Relaxed structures from a DFT study of these cases:
- interstitial O in PtAl2 (Fm-3m)
- a neutral Al vacancy in PtAl2 (Fm-3m)
- O trapped at a vacancy of Al in PtAl2 (Fm-3m)
- a neutral Pt vacancy in PtAl2 (Fm-3m)
- O trapped at a vacancy of Pt in PtAl2 (Fm-3m)
- O migration by the interstitial mechanism in PtAl2 (Fm-3m)

They can include metastable forms, forms that only their symmetry keeps from distorting, and reference structures, such as a clean host or a free molecule. Many lattices were held, and may come from another functional. Learned potentials proposed many of the starting structures, and made any amorphous part.

A supercell (64 Al, 1 O and 32 Pt atoms), relaxed in r2SCAN:
97
Lattice="0 -11.8049 0 -11.8049 0 0 0 0 -11.8049" pbc="T T T"
O -1.159 -0.217 -11.803
Al -1.488 -10.521 -10.439
Al -4.421 -7.397 -10.35
Al -1.574 -1.489 -10.397
Al -10.203 -10.289 -10.262
Al -7.341 -10.316 -10.345
Al -4.404 -10.326 -10.345
Al -7.363 -7.374 -10.312
Al -10.285 -7.314 -10.28
Al -1.52 -7.321 -10.288
Al -4.456 -4.452 -10.303
Al -10.35 -4.437 -10.339
Al -7.381 -4.423 -10.322
Al -1.477 -4.441 -10.348
Al -7.335 -1.467 -10.338
Al -4.435 -1.474 -10.337
Al -10.204 -1.563 -10.249
Pt -8.859 -11.801 -8.871
Pt -5.88 -8.86 -8.856
Pt -0.03 -8.917 -8.925
Pt -0.035 -2.878 -8.942
Pt -2.923 -0.004 -8.859
Pt -8.861 -5.889 -8.818
Pt -2.96 -5.9 -8.823
Pt -5.893 -2.944 -8.839
Al -10.353 -10.324 -7.371
Al -7.379 -10.319 -7.376
Al -4.421 -10.335 -7.372
Al -1.467 -10.331 -7.378
Al -10.375 -7.407 -7.387
Al -7.378 -7.397 -7.376
Al -4.435 -7.386 -7.365
Al -1.448 -7.404 -7.382
Al -10.38 -4.39 -7.396
Al -7.388 -4.408 -7.374
Al -4.431 -4.421 -7.364
Al -1.451 -4.403 -7.393
Al -10.355 -1.469 -7.369
Al -7.395 -1.469 -7.38
Al -4.418 -1.465 -7.376
Al -1.466 -1.464 -7.369
Pt 0 -11.797 -5.903
Pt -2.941 -8.851 -5.904
Pt -8.877 -8.85 -5.904
Pt -5.917 -5.899 -5.903
Pt -0.006 -5.903 -5.904
Pt -2.942 -2.952 -5.903
Pt -8.878 -2.947 -5.903
Pt -5.913 -0.001 -5.904
Al -10.352 -10.324 -4.436
Al -7.379 -10.319 -4.432
Al -4.42 -10.335 -4.435
Al -1.467 -10.33 -4.429
Al -10.374 -7.406 -4.42
Al -7.378 -7.397 -4.43
Al -4.435 -7.386 -4.441
Al -1.448 -7.404 -4.426
Al -10.38 -4.389 -4.41
Al -7.387 -4.408 -4.433
Al -4.431 -4.421 -4.443
Al -1.451 -4.403 -4.413
Al -10.355 -1.469 -4.437
Al -7.395 -1.469 -4.427
Al -4.418 -1.465 -4.43
Al -1.466 -1.464 -4.438
Pt -5.879 -8.861 -2.951
Pt -8.861 -5.889 -2.989
Pt -2.96 -5.9 -2.984
Pt -5.893 -2.944 -2.967
Pt -8.859 -11.801 -2.936
Pt -0.03 -8.916 -2.883
Pt -0.035 -2.877 -2.864
Pt -2.923 -0.005 -2.947
Al -10.204 -1.562 -1.557
Al -10.203 -10.288 -1.546
Al -7.341 -10.316 -1.462
Al -4.404 -10.326 -1.462
Al -7.362 -7.374 -1.494
Al -4.421 -7.397 -1.457
Al -10.284 -7.314 -1.527
Al -1.52 -7.321 -1.519
Al -4.456 -4.452 -1.504
Al -10.35 -4.436 -1.468
Al -7.381 -4.423 -1.485
Al -1.477 -4.441 -1.458
Al -7.335 -1.467 -1.468
Al -4.435 -1.475 -1.469
Al -1.489 -10.516 -1.373
Al -1.572 -1.486 -1.407
Pt -5.892 -11.792 -0.001
Pt -11.78 -8.921 -0.001
Pt -2.891 -8.869 -0.001
Pt -8.846 -8.827 -0.001
Pt -11.798 -5.932 -0.001
Pt -5.914 -5.908 -0.001
Pt -2.995 -3.014 -0.001
Pt -8.855 -2.944 -0.001

A supercell (64 Al, 1 O and 32 Pt atoms), relaxed in r2SCAN:
97
Lattice="0 -11.8049 0 -11.8049 0 0 0 0 -11.8049" pbc="T T T"
Al -7.318 -10.314 -10.325
Al -4.426 -10.336 -10.336
Al -1.509 -10.341 -10.303
Al -4.408 -7.389 -10.338
Al -1.453 -7.393 -10.337
Al -10.315 -7.318 -10.325
Al -7.315 -7.314 -10.273
Al -4.454 -4.454 -10.267
Al -1.486 -4.452 -10.332
Al -10.337 -4.426 -10.335
Al -7.39 -4.408 -10.338
Al -1.573 -1.573 -10.321
Al -10.341 -1.509 -10.302
Al -7.394 -1.453 -10.337
Al -4.453 -1.486 -10.332
Al -10.148 -10.148 -10.143
Pt -8.856 -11.799 -8.857
Pt -11.799 -8.855 -8.857
Pt -5.877 -8.845 -8.832
Pt -8.846 -5.876 -8.832
Pt -2.949 -5.919 -8.842
Pt -0.022 -2.966 -8.849
Pt -5.919 -2.948 -8.842
Pt -2.966 -0.022 -8.849
Al -7.377 -10.329 -7.378
Al -4.417 -10.339 -7.375
Al -1.467 -10.336 -7.383
Al -10.329 -7.377 -7.378
Al -7.367 -7.366 -7.37
Al -4.419 -7.376 -7.365
Al -1.465 -7.393 -7.374
Al -10.34 -4.417 -7.375
Al -7.376 -4.418 -7.365
Al -4.428 -4.427 -7.387
Al -1.487 -4.435 -7.374
Al -10.337 -1.467 -7.383
Al -7.393 -1.465 -7.374
Al -4.435 -1.487 -7.375
Al -1.484 -1.483 -7.374
Al -10.341 -10.341 -7.334
Pt -2.953 -8.859 -5.903
Pt -8.84 -8.84 -5.903
Pt -5.889 -5.887 -5.903
Pt -0.005 -5.896 -5.902
Pt -8.86 -2.951 -5.903
Pt -2.967 -2.967 -5.903
Pt -5.895 -0.004 -5.903
Pt -0.019 -0.018 -5.903
Al -10.341 -10.341 -4.472
Al -7.377 -10.328 -4.428
Al -4.417 -10.339 -4.43
Al -1.467 -10.336 -4.423
Al -10.329 -7.376 -4.428
Al -7.367 -7.366 -4.435
Al -4.419 -7.376 -4.441
Al -1.466 -7.392 -4.432
Al -10.34 -4.417 -4.431
Al -7.376 -4.418 -4.44
Al -4.428 -4.427 -4.419
Al -1.487 -4.435 -4.431
Al -10.337 -1.467 -4.423
Al -7.392 -1.465 -4.432
Al -4.435 -1.487 -4.431
Al -1.483 -1.483 -4.431
Pt -5.876 -8.845 -2.974
Pt -8.845 -5.876 -2.974
Pt -2.949 -5.919 -2.964
Pt -0.022 -2.965 -2.957
Pt -5.919 -2.948 -2.963
Pt -2.965 -0.022 -2.956
Pt -8.855 -11.799 -2.949
Pt -11.799 -8.855 -2.949
Al -10.145 -10.144 -1.666
Al -7.318 -10.314 -1.48
Al -4.426 -10.336 -1.47
Al -1.509 -10.34 -1.503
Al -4.409 -7.389 -1.468
Al -1.453 -7.393 -1.469
Al -10.315 -7.317 -1.48
Al -7.315 -7.314 -1.533
Al -4.455 -4.454 -1.539
Al -1.486 -4.452 -1.474
Al -10.336 -4.426 -1.47
Al -7.39 -4.408 -1.468
Al -1.573 -1.573 -1.485
Al -10.341 -1.509 -1.503
Al -7.394 -1.453 -1.468
Al -4.453 -1.485 -1.474
O -10.49 -10.492 -0.003
Pt -2.94 -8.86 0
Pt -8.672 -8.672 0
Pt -5.878 -5.877 0
Pt -0.006 -5.891 0
Pt -3.04 -3.04 0
Pt -8.861 -2.939 0
Pt -0.229 -0.229 0
Pt -5.891 -0.006 0

A supercell (63 Al, 1 O and 32 Pt atoms), relaxed in r2SCAN:
96
Lattice="0 -11.8049 0 -11.8049 0 0 0 0 -11.8049" pbc="T T T"
Pt -8.854 -8.884 -11.794
Pt -2.93 -8.838 -11.798
Pt -11.799 -5.89 -11.794
Pt -5.914 -5.948 -11.783
Pt -8.869 -2.957 -11.785
Pt -2.998 -3.041 -11.722
Al -10.355 -10.37 -10.366
Al -10.357 -1.479 -10.351
Al -1.489 -1.488 -10.372
Al -7.36 -10.363 -10.337
Al -4.414 -10.344 -10.337
Al -1.493 -10.348 -10.344
Al -10.324 -7.386 -10.335
Al -7.389 -7.408 -10.322
Al -4.424 -7.404 -10.32
Al -1.456 -7.379 -10.334
Al -4.457 -4.459 -10.309
Al -10.331 -4.425 -10.318
Al -7.386 -4.44 -10.32
Al -1.439 -4.43 -10.312
Al -7.371 -1.476 -10.342
Al -4.407 -1.45 -10.298
Pt -11.79 -8.867 -8.875
Pt -8.861 -5.913 -8.851
Pt -2.941 -5.907 -8.865
Pt -5.908 -2.953 -8.858
Pt -11.797 -2.944 -8.853
Pt -8.865 -0.012 -8.868
Pt -2.935 -11.8 -8.848
Pt -5.906 -8.874 -8.848
Al -7.351 -10.378 -7.371
Al -10.313 -10.325 -7.391
Al -4.412 -10.341 -7.364
Al -1.466 -10.329 -7.385
Al -10.339 -7.382 -7.378
Al -7.38 -7.393 -7.4
Al -4.418 -7.387 -7.396
Al -1.443 -7.363 -7.396
Al -10.332 -4.422 -7.386
Al -7.384 -4.426 -7.388
Al -4.432 -4.434 -7.378
Al -1.481 -4.408 -7.383
Al -10.344 -1.462 -7.378
Al -7.368 -1.466 -7.364
Al -4.408 -1.473 -7.397
Al -1.476 -1.472 -7.379
Pt -11.791 -11.776 -5.906
Pt -8.824 -8.863 -5.925
Pt -2.92 -8.823 -5.923
Pt -5.915 -5.941 -5.928
Pt -0.001 -5.867 -5.904
Pt -8.88 -2.951 -5.913
Pt -2.961 -2.957 -5.906
Pt -5.855 -0.019 -5.848
Al -10.287 -7.342 -4.5
Al -7.447 -4.497 -4.494
Al -4.566 -1.673 -4.515
Al -1.421 -1.486 -4.47
Al -7.355 -10.352 -4.417
Al -10.297 -10.317 -4.427
Al -4.343 -10.307 -4.421
Al -1.362 -10.203 -4.446
Al -7.366 -7.403 -4.41
Al -4.417 -7.387 -4.423
Al -1.46 -7.337 -4.423
Al -4.449 -4.49 -4.438
Al -10.362 -4.391 -4.399
Al -1.51 -4.394 -4.405
Al -7.41 -1.498 -4.417
Al -10.334 -1.449 -4.418
Pt -2.689 -11.551 -2.975
Pt -11.701 -8.749 -2.964
Pt -2.946 -5.901 -2.952
Pt 0 -2.945 -2.951
Pt -8.858 -0.005 -2.954
Pt -5.88 -8.88 -2.948
Pt -8.881 -5.914 -2.946
Pt -6.084 -3.145 -2.947
O -3.957 -1.462 -2.885
Al -7.361 -10.363 -1.481
Al -10.319 -10.335 -1.506
Al -1.37 -10.198 -1.477
Al -7.375 -7.416 -1.483
Al -4.41 -7.387 -1.482
Al -1.46 -7.344 -1.481
Al -4.451 -4.506 -1.475
Al -10.357 -4.405 -1.462
Al -1.498 -4.384 -1.469
Al -10.356 -1.473 -1.478
Al -7.418 -1.492 -1.476
Al -4.39 -10.316 -1.443
Al -10.297 -7.352 -1.412
Al -7.445 -4.501 -1.399
Al -4.598 -1.718 -1.288
Pt -0.015 -11.794 -0.023
Pt -5.871 -0.017 -0.028

A supercell (63 Al, 1 O and 32 Pt atoms), relaxed in r2SCAN:
96
Lattice="0 -11.8049 0 -11.8049 0 0 0 0 -11.8049" pbc="T T T"
Pt -8.848 -8.892 -11.786
Pt -11.791 -5.857 -11.793
Pt -5.913 -5.896 -11.792
Pt -2.972 -2.99 -11.781
Pt -8.85 -2.929 -11.792
Pt -2.95 -8.753 -11.723
Al -10.357 -10.372 -10.358
Al -7.337 -10.4 -10.372
Al -10.359 -1.464 -10.361
Al -4.403 -1.459 -10.354
Al -1.48 -1.475 -10.374
Al -7.348 -1.444 -10.372
Al -4.412 -10.339 -10.339
Al -1.5 -10.333 -10.323
Al -10.33 -7.39 -10.331
Al -7.387 -7.397 -10.332
Al -4.48 -7.362 -10.293
Al -1.408 -7.351 -10.304
Al -10.321 -4.403 -10.323
Al -7.387 -4.423 -10.327
Al -4.429 -4.417 -10.345
Al -1.452 -4.4 -10.328
Pt -5.926 -8.896 -8.859
Pt -8.859 -5.906 -8.86
Pt -2.945 -5.904 -8.871
Pt -11.79 -2.929 -8.852
Pt -5.913 -2.936 -8.881
Pt -8.866 -0.017 -8.868
Pt -2.947 -0.004 -8.867
Pt -11.785 -8.892 -8.849
Al -7.363 -10.392 -7.366
Al -1.488 -10.357 -7.369
Al -4.418 -10.347 -7.368
Al -10.331 -7.397 -7.389
Al -7.401 -7.414 -7.403
Al -4.434 -7.402 -7.399
Al -1.456 -7.386 -7.391
Al -4.488 -4.469 -7.43
Al -1.432 -4.451 -7.42
Al -10.325 -4.423 -7.389
Al -7.393 -4.413 -7.395
Al -7.364 -1.459 -7.365
Al -4.417 -1.47 -7.415
Al -1.504 -1.488 -7.363
Al -10.37 -1.444 -7.351
Al -10.371 -10.401 -7.339
Pt -2.973 -3.049 -6.014
Pt -8.857 -8.897 -5.929
Pt -2.939 -8.833 -5.92
Pt -11.791 -5.895 -5.915
Pt -5.938 -5.943 -5.941
Pt -8.879 -2.936 -5.915
Pt -5.838 -0.012 -5.839
Pt -0.107 -0.044 -5.805
Al -4.595 -1.755 -4.592
Al -10.291 -7.361 -4.483
Al -7.43 -4.471 -4.491
Al -4.453 -4.519 -4.454
Al -10.337 -10.338 -4.414
Al -7.367 -10.347 -4.419
Al -4.386 -10.282 -4.389
Al -1.409 -10.197 -4.418
Al -7.396 -7.403 -4.437
Al -4.432 -7.383 -4.434
Al -1.469 -7.344 -4.423
Al -10.344 -4.416 -4.429
Al -1.5 -4.444 -4.449
Al -10.353 -1.459 -4.404
Al -7.414 -1.471 -4.418
Al -1.652 -1.62 -4.266
O -3.309 -1.628 -3.298
Pt -11.719 -8.751 -2.953
Pt -2.957 -5.902 -2.959
Pt -6.018 -3.052 -2.973
Pt -11.781 -2.989 -2.974
Pt -5.918 -8.834 -2.942
Pt -8.869 -5.905 -2.948
Pt -8.867 -0.004 -2.949
Pt -2.763 -11.377 -2.768
Al -4.273 -1.621 -1.646
Al -7.367 -10.357 -1.489
Al -10.321 -10.333 -1.501
Al -7.388 -7.387 -1.458
Al -4.421 -7.345 -1.472
Al -1.463 -7.302 -1.465
Al -10.327 -4.4 -1.454
Al -4.448 -4.446 -1.502
Al -1.494 -4.385 -1.496
Al -10.373 -1.475 -1.481
Al -7.363 -1.487 -1.505
Al -4.414 -10.2 -1.413
Al -1.359 -10.077 -1.363
Al -10.301 -7.35 -1.41
Al -7.42 -4.454 -1.431
Pt -5.803 -0.043 -0.11
Pt -0.029 -11.782 -0.03

A supercell (63 Al, 1 O and 32 Pt atoms), relaxed in r2SCAN:
96
Lattice="0 -11.8049 0 -11.8049 0 0 0 0 -11.8049" pbc="T T T"
Pt -8.784 -8.797 -11.787
O -11.409 -10.681 -11.41
Al -1.215 -10.318 -10.489
Al -1.42 -1.498 -10.519
Al -4.39 -10.347 -10.355
Al -4.386 -7.404 -10.364
Al -4.419 -4.42 -10.352
Al -7.336 -10.341 -10.333
Al -7.336 -7.351 -10.281
Al -1.465 -7.399 -10.332
Al -10.321 -7.328 -10.322
Al -10.342 -4.441 -10.342
Al -7.377 -4.39 -10.343
Al -1.475 -4.441 -10.341
Al -7.356 -1.46 -10.339
Al -4.394 -1.461 -10.346
Al -10.18 -10.14 -10.181
Al -10.21 -1.595 -10.211
Pt -2.786 -11.786 -8.993
Pt -8.871 -11.796 -8.872
Pt -2.955 -5.903 -8.863
Pt -5.872 -2.928 -8.858
Pt -0.023 -2.917 -8.893
Pt -5.865 -8.868 -8.85
Pt -11.786 -8.796 -8.786
Pt -8.838 -5.874 -8.838
Al -4.372 -10.381 -7.422
Al -7.38 -10.32 -7.381
Al -1.444 -10.329 -7.398
Al -7.367 -7.385 -7.368
Al -4.425 -7.378 -7.379
Al -1.507 -7.357 -7.354
Al -10.342 -4.39 -7.378
Al -7.374 -4.395 -7.375
Al -4.415 -4.412 -7.387
Al -1.47 -4.412 -7.392
Al -10.339 -1.459 -7.356
Al -7.386 -1.475 -7.387
Al -1.458 -1.458 -7.393
Al -4.374 -1.418 -7.437
Al -10.332 -10.341 -7.337
Al -10.281 -7.351 -7.337
Pt -8.849 -8.868 -5.866
Pt -2.961 -8.87 -5.907
Pt -5.9 -5.895 -5.9
Pt -0.003 -5.905 -5.901
Pt -8.858 -2.928 -5.873
Pt -2.956 -2.933 -5.918
Pt -5.919 -0.001 -5.92
Pt -0.003 -0.007 -5.886
Al -4.468 -1.498 -4.468
Al -7.421 -10.381 -4.373
Al -4.439 -10.351 -4.44
Al -10.354 -10.347 -4.39
Al -1.483 -10.344 -4.443
Al -10.363 -7.404 -4.386
Al -7.378 -7.378 -4.426
Al -4.419 -7.389 -4.419
Al -1.461 -7.415 -4.407
Al -10.352 -4.42 -4.42
Al -7.386 -4.412 -4.416
Al -4.422 -4.425 -4.422
Al -1.508 -4.445 -4.45
Al -10.345 -1.461 -4.394
Al -1.479 -1.477 -4.409
Al -7.436 -1.418 -4.374
Pt -5.907 -8.87 -2.962
Pt -8.863 -5.903 -2.956
Pt -0.03 -2.998 -2.987
Pt -5.917 -2.933 -2.956
Pt -3.017 -0.037 -3.018
Pt -0.019 -8.933 -2.885
Pt -2.943 -5.923 -2.944
Pt -8.992 -11.786 -2.787
Al -1.554 -10.46 -1.555
Al -4.443 -10.344 -1.484
Al -10.331 -7.399 -1.466
Al -7.353 -7.357 -1.508
Al -4.407 -7.416 -1.462
Al -1.457 -7.402 -1.458
Al -10.34 -4.441 -1.476
Al -7.392 -4.412 -1.471
Al -4.449 -4.445 -1.509
Al -1.474 -4.427 -1.475
Al -7.393 -1.459 -1.459
Al -4.408 -1.477 -1.479
Al -7.398 -10.329 -1.445
Al -10.518 -1.498 -1.421
Al -10.488 -10.318 -1.216
Pt -1.223 -1.188 -1.224
Pt -2.884 -8.933 -0.019
Pt -5.9 -5.905 -0.004
Pt -0.003 -5.905 -0.004
Pt -2.986 -2.998 -0.031
Pt -8.893 -2.917 -0.024
Pt -5.886 -0.007 -0.004

A supercell (64 Al, 1 O and 31 Pt atoms), relaxed in r2SCAN:
96
Lattice="0 -11.8049 0 -11.8049 0 0 0 0 -11.8049" pbc="T T T"
Pt -5.9 -5.901 -11.796
Pt -2.916 -2.917 -11.79
Pt -2.828 -8.982 -11.749
Pt -8.982 -2.828 -11.749
O -0.282 -0.283 -10.794
Al -4.392 -7.413 -10.36
Al -7.413 -4.392 -10.36
Al -1.3 -10.547 -10.316
Al -4.41 -10.359 -10.319
Al -7.332 -10.334 -10.34
Al -7.378 -7.378 -10.336
Al -1.457 -7.381 -10.326
Al -10.334 -7.332 -10.34
Al -10.358 -4.41 -10.319
Al -4.42 -4.421 -10.338
Al -1.472 -4.444 -10.338
Al -7.381 -1.457 -10.326
Al -4.444 -1.472 -10.338
Al -10.547 -1.301 -10.315
Al -10.138 -10.139 -10.175
Al -1.539 -1.54 -10.229
Pt -0.006 -8.882 -8.89
Pt -5.889 -8.845 -8.86
Pt -8.844 -5.889 -8.86
Pt -2.961 -5.911 -8.86
Pt -5.91 -2.961 -8.86
Pt -8.881 -0.006 -8.89
Pt -0.015 -2.981 -8.834
Pt -2.98 -0.016 -8.834
Al -10.349 -10.35 -7.363
Al -7.381 -10.341 -7.396
Al -4.441 -10.325 -7.366
Al -1.48 -10.343 -7.395
Al -10.34 -7.382 -7.396
Al -7.377 -7.378 -7.387
Al -4.427 -7.375 -7.376
Al -1.466 -7.392 -7.388
Al -1.493 -4.454 -7.364
Al -10.324 -4.442 -7.366
Al -7.374 -4.428 -7.376
Al -4.437 -4.437 -7.379
Al -10.342 -1.48 -7.395
Al -7.392 -1.466 -7.388
Al -4.454 -1.494 -7.364
Al -1.477 -1.477 -7.363
Pt -8.853 -8.853 -5.923
Pt -2.952 -8.855 -5.914
Pt -5.907 -5.907 -5.888
Pt -0.002 -5.911 -5.889
Pt -8.854 -2.953 -5.914
Pt -2.965 -2.966 -5.906
Pt -5.911 -0.002 -5.889
Pt -0.002 -0.003 -5.903
Al -10.332 -10.332 -4.457
Al -1.471 -10.337 -4.458
Al -10.337 -1.472 -4.458
Al -1.477 -1.477 -4.465
Al -7.369 -10.31 -4.421
Al -4.422 -10.333 -4.418
Al -10.309 -7.37 -4.421
Al -7.386 -7.386 -4.411
Al -4.417 -7.385 -4.418
Al -1.48 -7.384 -4.42
Al -10.333 -4.423 -4.418
Al -7.385 -4.417 -4.418
Al -4.429 -4.429 -4.404
Al -1.488 -4.437 -4.409
Al -7.384 -1.48 -4.419
Al -4.437 -1.488 -4.409
Pt -8.862 -11.796 -2.95
Pt -11.796 -8.862 -2.95
Pt -5.878 -8.842 -2.93
Pt -8.841 -5.878 -2.931
Pt -2.962 -5.922 -2.924
Pt -5.922 -2.963 -2.924
Pt -0.006 -2.938 -2.944
Pt -2.938 -0.006 -2.944
Al -1.523 -10.274 -1.598
Al -10.232 -10.232 -1.578
Al -1.597 -1.597 -1.609
Al -10.274 -1.523 -1.598
Al -7.354 -10.328 -1.472
Al -4.42 -10.344 -1.453
Al -10.327 -7.354 -1.472
Al -7.368 -7.368 -1.469
Al -1.464 -7.383 -1.452
Al -10.343 -4.42 -1.453
Al -4.419 -4.42 -1.45
Al -1.478 -4.449 -1.458
Al -7.383 -1.464 -1.452
Al -4.449 -1.479 -1.458
Al -4.379 -7.424 -1.405
Al -7.423 -4.38 -1.405
Pt -8.862 -8.863 -0.011
Pt 0 -5.906 -0.004
Pt -5.905 0 -0.004

A supercell (64 Al, 1 O and 31 Pt atoms), relaxed in r2SCAN:
96
Lattice="0 -11.8049 0 -11.8049 0 0 0 0 -11.8049" pbc="T T T"
O -1.111 -11.803 -11.802
Al -1.532 -10.412 -10.411
Al -1.533 -1.395 -10.409
Al -10.21 -10.271 -10.272
Al -7.338 -10.333 -10.334
Al -4.42 -10.332 -10.333
Al -10.349 -7.375 -10.338
Al -7.389 -7.375 -10.317
Al -4.426 -7.369 -10.331
Al -1.475 -7.375 -10.344
Al -10.349 -4.431 -10.338
Al -7.389 -4.432 -10.317
Al -4.426 -4.438 -10.332
Al -1.477 -4.429 -10.344
Al -10.211 -1.536 -10.271
Al -7.338 -1.473 -10.334
Al -4.42 -1.474 -10.332
Pt -0.035 -8.953 -8.954
Pt -0.035 -2.853 -8.953
Pt -8.851 -0.001 -8.866
Pt -2.939 0 -8.855
Pt -5.889 -8.849 -8.85
Pt -8.889 -5.903 -8.844
Pt -2.938 -5.903 -8.845
Pt -5.889 -2.957 -8.85
Al -10.35 -10.338 -7.376
Al -7.389 -10.317 -7.375
Al -4.426 -10.331 -7.369
Al -1.476 -10.343 -7.376
Al -10.383 -7.412 -7.413
Al -7.4 -7.385 -7.385
Al -4.422 -7.375 -7.376
Al -1.445 -7.403 -7.403
Al -10.383 -4.395 -7.412
Al -7.399 -4.422 -7.385
Al -4.422 -4.431 -7.375
Al -1.445 -4.404 -7.403
Al -10.349 -1.469 -7.375
Al -7.389 -1.49 -7.375
Al -4.425 -1.475 -7.369
Al -1.476 -1.463 -7.377
Pt -8.889 -8.844 -5.904
Pt -2.938 -8.844 -5.904
Pt -5.917 -5.904 -5.904
Pt -0.001 -5.904 -5.904
Pt -8.888 -2.964 -5.904
Pt -2.937 -2.962 -5.904
Pt -5.923 0 -5.904
Pt -0.002 -0.001 -5.902
Al -10.349 -10.337 -4.431
Al -7.389 -10.316 -4.432
Al -4.425 -10.332 -4.438
Al -1.477 -10.343 -4.43
Al -10.383 -7.411 -4.396
Al -7.399 -7.386 -4.422
Al -4.422 -7.376 -4.432
Al -1.445 -7.403 -4.404
Al -10.383 -4.395 -4.396
Al -7.399 -4.422 -4.422
Al -4.421 -4.431 -4.432
Al -1.445 -4.404 -4.404
Al -10.348 -1.47 -4.431
Al -7.388 -1.49 -4.432
Al -4.425 -1.475 -4.438
Al -1.477 -1.463 -4.43
Pt -5.888 -8.85 -2.957
Pt -8.888 -5.903 -2.964
Pt -2.938 -5.904 -2.963
Pt -5.888 -2.957 -2.958
Pt -2.939 0 -2.951
Pt -0.035 -8.952 -2.854
Pt -0.035 -2.853 -2.854
Pt -8.85 -0.001 -2.942
Al -10.21 -10.271 -1.536
Al -7.338 -10.333 -1.473
Al -4.42 -10.332 -1.473
Al -10.349 -7.375 -1.469
Al -7.389 -7.375 -1.491
Al -4.425 -7.369 -1.475
Al -1.476 -7.376 -1.463
Al -10.348 -4.431 -1.47
Al -7.389 -4.432 -1.491
Al -4.425 -4.438 -1.476
Al -1.477 -4.43 -1.464
Al -10.21 -1.536 -1.537
Al -7.338 -1.473 -1.474
Al -4.42 -1.474 -1.474
Al -1.53 -10.41 -1.395
Al -1.532 -1.394 -1.395
Pt -8.85 -8.865 -0.001
Pt -2.938 -8.854 0
Pt -5.923 -5.903 -0.001
Pt -0.001 -5.902 -0.002
Pt -2.94 -2.951 -0.001
Pt -8.851 -2.942 -0.001
Pt -5.891 -0.001 -0.001
